Relaxed structures from a DFT study of atomic Cl adsorbed on Si-terminated TiSi(210) (axes b < c < a)

They can include metastable forms and reference structures, such as a clean host or a free molecule. Learned potentials proposed many of the starting structures, and made any amorphous part.

A slab (ClSi32Ti32), relaxed in rev-vdW-DF2 with the first 36 atoms held:
65
Lattice="10.9641 0 0 -4.5495 8.8918 0 0 0 22.5" pbc="T T F"
Si -0.157 1.901 6
Si 4.657 3.206 6
Si -2.432 6.347 6
Si 2.382 7.652 6
Ti 2.087 3.151 6.142
Ti 6.984 4.295 6.142
Ti -0.188 7.597 6.142
Ti 4.709 8.741 6.142
Ti 1.447 0.019 6.636
Ti 6.344 1.162 6.636
Ti -0.828 4.465 6.636
Ti 4.069 5.608 6.636
Si 3.774 1.107 6.778
Si 8.588 2.413 6.778
Si 1.499 5.553 6.778
Si 6.313 6.859 6.778
Si 8.401 0.67 8.426
Si 2.251 1.975 8.426
Si 6.126 5.116 8.426
Si -0.024 6.421 8.426
Ti -0.319 1.92 8.568
Ti 4.578 3.064 8.568
Ti -2.594 6.366 8.568
Ti 2.303 7.51 8.568
Ti 7.73 3.234 9.062
Ti 1.663 4.377 9.062
Ti 5.455 7.68 9.062
Ti -0.612 8.823 9.062
Si 6.182 1.181 9.204
Si -0.907 4.322 9.204
Si 3.907 5.627 9.204
Si -3.182 8.768 9.204
Si -0.155 0.744 10.852
Si 3.72 3.885 10.852
Si -2.43 5.19 10.852
Si 1.445 8.331 10.852
Ti 2.172 1.828 11.034
Ti 5.954 5.141 11.017
Ti -0.103 6.271 11.032
Ti 8.236 0.686 11.053
Ti 5.32 2.008 11.503
Ti -0.75 3.142 11.511
Ti 3.052 6.447 11.5
Ti -3.012 7.588 11.498
Si 7.624 3.139 11.627
Si 1.517 4.348 11.621
Si -0.754 8.801 11.618
Si 5.368 7.563 11.703
Ti 3.577 3.928 13.348
Ti 1.318 8.382 13.349
Ti -0.211 0.652 13.357
Ti -2.472 5.084 13.351
Si 1.305 2.733 13.531
Si 6.172 3.928 13.477
Si -0.962 7.186 13.515
Si 3.905 8.371 13.537
Ti 2.941 0.838 13.761
Ti 7.864 1.911 13.775
Ti 0.641 5.274 13.757
Si 2.89 6.309 14.142
Ti 5.576 6.336 14.094
Si -3.185 7.673 14.145
Si 5.233 1.863 14.18
Si -0.937 3.184 14.19
Cl 5.585 6.066 16.327

A slab (ClSi32Ti32), relaxed in rev-vdW-DF2 with the first 36 atoms held:
65
Lattice="10.9641 0 0 -4.5495 8.8918 0 0 0 22.5" pbc="T T F"
Si -0.157 1.901 6
Si 4.657 3.206 6
Si -2.432 6.347 6
Si 2.382 7.652 6
Ti 2.087 3.151 6.142
Ti 6.984 4.295 6.142
Ti -0.188 7.597 6.142
Ti 4.709 8.741 6.142
Ti 1.447 0.019 6.636
Ti 6.344 1.162 6.636
Ti -0.828 4.465 6.636
Ti 4.069 5.608 6.636
Si 3.774 1.107 6.778
Si 8.588 2.413 6.778
Si 1.499 5.553 6.778
Si 6.313 6.859 6.778
Si 8.401 0.67 8.426
Si 2.251 1.975 8.426
Si 6.126 5.116 8.426
Si -0.024 6.421 8.426
Ti -0.319 1.92 8.568
Ti 4.578 3.064 8.568
Ti -2.594 6.366 8.568
Ti 2.303 7.51 8.568
Ti 7.73 3.234 9.062
Ti 1.663 4.377 9.062
Ti 5.455 7.68 9.062
Ti -0.612 8.823 9.062
Si 6.182 1.181 9.204
Si -0.907 4.322 9.204
Si 3.907 5.627 9.204
Si -3.182 8.768 9.204
Si -0.155 0.744 10.852
Si 3.72 3.885 10.852
Si -2.43 5.19 10.852
Si 1.445 8.331 10.852
Ti 8.233 0.682 11.046
Ti 2.174 1.83 11.033
Ti 5.96 5.153 11.018
Ti -0.109 6.271 11.047
Ti 5.319 1.99 11.489
Ti -0.746 3.141 11.5
Ti 3.047 6.443 11.512
Ti -3.024 7.589 11.496
Si 7.631 3.132 11.605
Si 1.513 4.352 11.622
Si -0.757 8.79 11.621
Si 5.357 7.573 11.68
Ti -0.26 0.691 13.34
Ti 3.567 3.922 13.346
Si 6.118 3.859 13.353
Ti -2.557 5.092 13.428
Ti 1.317 8.366 13.356
Si 1.285 2.747 13.528
Si 3.903 8.362 13.55
Si -0.973 7.192 13.56
Ti 2.962 0.881 13.744
Ti 7.859 1.907 13.758
Ti 0.659 5.287 13.763
Ti 5.663 6.335 13.93
Si -3.189 7.837 14.068
Si 5.252 1.845 14.191
Si -0.958 3.216 14.181
Si 2.966 6.287 14.193
Cl 7.085 5.474 15.715
